Computed properties of RbCuTaN2 (P-4m2)

RbCuTaN2 was modelled from RbCuVN2 (P-4m2; itself a randomly generated crystal) by replacing V by Ta.

Structure relaxed by PBE in the program VASP. Relaxed separately: the machine-learned potential MACE-MPA-0.

Computing times, on virtual CPUs of a shared server
Method | k-points | One run
PBE (VASP) | 11×11×6 | 4.3 min on 1 CPU
r2SCAN+rVV10 (VASP) | 11×11×6 | 22 min on 2 CPUs
MACE-MPA-0 | n/a | under 1 s on 1 CPU
One run is the wall time to compute the 5-atom cell from scratch, at fixed geometry with those k-points, plus any analysis of its bands, orbitals and charges, which differs between methods.

A machine-learned potential finds that this structure, once disturbed, distorts and gains at least 115 meV per atom. The density of states is a broadened average over interpolated bands, and can be 20% or more from the value at the Fermi level itself.

The crystal is tetragonal (P-4m2). Its primitive cell in POSCAR format:
RbCuTaN2
1.0
3.7751 0 0
0 3.7751 0
0 0 6.6122
N Ta Cu Rb
2 1 1 1
Direct
0 0.5 0.6281
0.5 0 0.3719
0.5 0.5 0.5
0 0 0.5
0 0 0

Property | Method and value
Formation energy (eV/atom) | PBE gives −0.239, MACE-MPA-0 gives −0.321
Volume per atom (Å³) | PBE gives 18.85, MACE-MPA-0 gives 18.01
Bulk modulus (GPa) | MACE-MPA-0 gives 52
Density of states at E_F (states/eV per atom) | PBE gives 0.61

It has no band gap in PBE. Local-orbital vdW-DF-cx in the program SIESTA disagrees on the formation energy, giving −0.508 eV/atom.

At 0 K, MACE-MPA-0 finds no imaginary vibration in a supercell of 40 atoms.